Mg2Pd10Al3Ga (Amm2)

Mg2Pd10Al3Ga was derived from MgPt5Al2 (I4/mmm; itself a constructed crystal) by replacing Pt by Pd, then replacing 25% of the Al by Ga in an ordered pattern.

Method
The geometry is from r2SCAN (VASP, 450 eV cutoff) under symmetry constraints. Values from the machine-learned potential PET-OMat-S follow a separate relaxation.

Computing times, on virtual CPUs of a shared Intel Xeon server
Method | k-points | One run
r2SCAN (VASP) | 6×6×6 | 3.5 min on 4 CPUs
PET-OMat-S | n/a | under 1 s on 1 CPU
One run is the wall time to compute the 16-atom cell from scratch, at fixed geometry with those k-points, plus any analysis of its bands, orbitals and charges, which differs between methods.

The density of states is a broadened average over interpolated bands, and can be 20% or more from the value at the Fermi level itself.

Structure
The crystal is orthorhombic (Amm2). Its primitive cell in POSCAR format:
Mg2Pd10Al3Ga
1.0
4.0945 4.0945 0
4.0908 -4.0908 0
-2.0472 -2.0472 -7.0487
Mg Ga Al Pd
2 1 3 10
Direct
0.9996 0 0.9992
0.5003 0.5 0.0006
0.2482 0.5 0.4963
0.7484 0 0.4967
0.2517 0 0.5033
0.7519 0.5 0.5038
0.9997 0.5 0.9994
0.5004 0 0.0008
0.1102 0.7512 0.7217
0.6116 0.2488 0.7217
0.3898 0.7506 0.2782
0.8884 0.2494 0.2782
0.6116 0.7512 0.7217
0.1102 0.2488 0.7217
0.8884 0.7506 0.2782
0.3898 0.2494 0.2782

Properties
Formation energy (eV/atom): r2SCAN gives −0.759, PET-OMat-S gives −0.755
Volume per atom (Å³): r2SCAN gives 14.76, PET-OMat-S gives 15.13
Bulk modulus (GPa): PET-OMat-S gives 130
Density of states within 0.4 eV of E_F (states/eV per atom): r2SCAN gives 0.33

It has no band gap in r2SCAN, and the states at the Fermi level are mainly Pd d.

Stability
At 0 K, PET-OMat-S finds no imaginary vibration in a supercell of 64 atoms.